Relaxed structures: Fm-3m SnF3(111) on R-3m Ba3Nb2O8(0001)

2 cells of SnF3(111) on 2 of Ba3Nb2O8(0001), with [1-10] along [1-210]; the film is strained by −2.2% and −2.2% in the plane and +3.7% along its normal. The learned potential PET-MAD placed the film on the substrate, for up to three pairs of terminations. DFT then relaxed up to 6 Å on each side of the interface, with the rest of the substrate held and the rest of the film rigid, and the same atoms of each slab alone.

The strained slab of Fm-3m SnF3(111) alone (48 F and 16 Sn atoms), relaxed in r2SCAN+rVV10:
64
Lattice="6.0061 0 0 0 10.4028 0 0 0 32" pbc="T T F"
F 3.421 2.623 6.97
Sn 5.93 9.816 7.126
F 0.757 7.512 7.168
F 1.946 0.315 7.507
F 4.437 8.104 8.111
F 4.653 0.63 8.443
Sn 2.934 1.728 8.573
F 5.463 5.3 8.842
F 1.206 2.634 8.859
Sn 5.99 7.164 8.951
F 0.514 9.17 9.095
F 3.927 2.998 9.752
F 1.696 6.761 9.777
F 2.611 0.684 10.193
Sn 5.879 3.602 10.699
F 5.089 7.38 10.676
Sn 3.026 8.723 10.824
F 1.593 4.53 12.147
F 4.596 9.732 12.147
F 5.944 1.718 12.168
F 4.333 4.481 12.175
F 2.941 6.92 12.168
F 1.33 9.683 12.175
Sn 5.962 0.116 13.332
Sn 2.959 5.317 13.332
F 1.323 0.894 14.522
F 4.587 0.95 14.489
F 2.978 3.713 14.494
F 4.326 6.096 14.522
F 1.584 6.152 14.489
F 5.981 8.915 14.494
Sn 2.96 1.85 15.932
Sn 5.963 7.051 15.932
F 4.596 2.796 17.345
F 1.593 7.998 17.345
F 1.33 2.748 17.373
F 5.944 5.186 17.366
F 4.333 7.949 17.373
F 2.941 10.387 17.366
Sn 5.962 3.583 18.53
Sn 2.959 8.785 18.53
F 5.981 1.979 19.692
F 1.323 4.362 19.72
F 4.587 4.418 19.687
F 2.978 7.181 19.692
F 1.584 9.619 19.687
F 4.326 9.563 19.72
Sn 5.969 0.225 21.093
Sn 2.943 5.281 21.225
F 4.206 1.775 21.654
F 1.454 1.99 21.851
F 0.273 8.27 21.876
F 1.074 5.758 22.547
F 4.313 6.535 22.617
F 2.753 10.145 22.98
Sn 2.931 1.828 23.154
F 3.162 3.76 23.276
Sn 6 7.157 23.467
F 4.911 8.73 24.235
F 1.658 7.993 24.251
F 4.304 1.142 24.419
F 1.713 1.433 24.639
Sn 3.051 9.59 25.037
F 5.678 6.148 25.054
